Relaxed structures from a DFT study of perovskite CaZrO3; (111) film at 0% biaxial strain

They can include metastable forms, forms that only their symmetry keeps from distorting, and reference structures, such as a clean host or a free molecule. Many lattices were held, and may come from another functional. Learned potentials proposed many of the starting structures, and made any amorphous part.

A crystal, started in the perovskite structure (CaZrO3), loosely relaxed in PBEsol while clamped as a (111) film:
{"group": "P2_1/c", "cell": {"a": 5.59, "b": 5.644, "c": 9.757, "beta": 124.84}, "sites": [["Ca", "4e", 0.2625, 0.5484, 0.7502], ["O", "4e", 0.1421, 0.5415, 0.2501], ["O", "4e", 0.2553, 0.1982, 0.0582], ["O", "4e", 0.3607, 0.698, 0.0579], ["Zr", "2b", 0.5, 0, 0], ["Zr", "2c", 0, 0, 0.5]]}

A crystal, started in the perovskite structure (CaZrO3), relaxed in PBEsol while clamped as a (111) film:
{"group": "P2_1/c", "cell": {"a": 7.942, "b": 5.644, "c": 5.713, "beta": 90.09}, "sites": [["Ca", "4e", 0.2499, 0.0123, 0.4519], ["O", "4e", 0.0578, 0.1999, 0.7008], ["O", "4e", 0.25, 0.6096, 0.5422], ["O", "4e", 0.4422, 0.2, 0.7007], ["Zr", "2a", 0, 0, 0], ["Zr", "2b", 0.5, 0, 0]]}

A crystal, started in the perovskite structure (CaZrO3), relaxed in r2SCAN+rVV10 while clamped as a (111) film:
{"group": "P2_1/c", "cell": {"a": 7.958, "b": 5.656, "c": 5.726, "beta": 90.09}, "sites": [["Ca", "4e", 0.2499, 0.0117, 0.4517], ["O", "4e", 0.0571, 0.1991, 0.7002], ["O", "4e", 0.25, 0.6089, 0.5418], ["O", "4e", 0.4428, 0.1992, 0.7001], ["Zr", "2a", 0, 0, 0], ["Zr", "2b", 0.5, 0, 0]]}

A crystal, started in the perovskite structure (CaZrO3), relaxed in LDA while clamped as a (111) film:
{"group": "P2_1/c", "cell": {"a": 7.864, "b": 5.592, "c": 5.666, "beta": 90.08}, "sites": [["Ca", "4e", 0.2499, 0.0133, 0.4498], ["O", "4e", 0.0597, 0.1993, 0.7003], ["O", "4e", 0.25, 0.613, 0.5442], ["O", "4e", 0.4402, 0.1994, 0.7002], ["Zr", "2a", 0, 0, 0], ["Zr", "2b", 0.5, 0, 0]]}
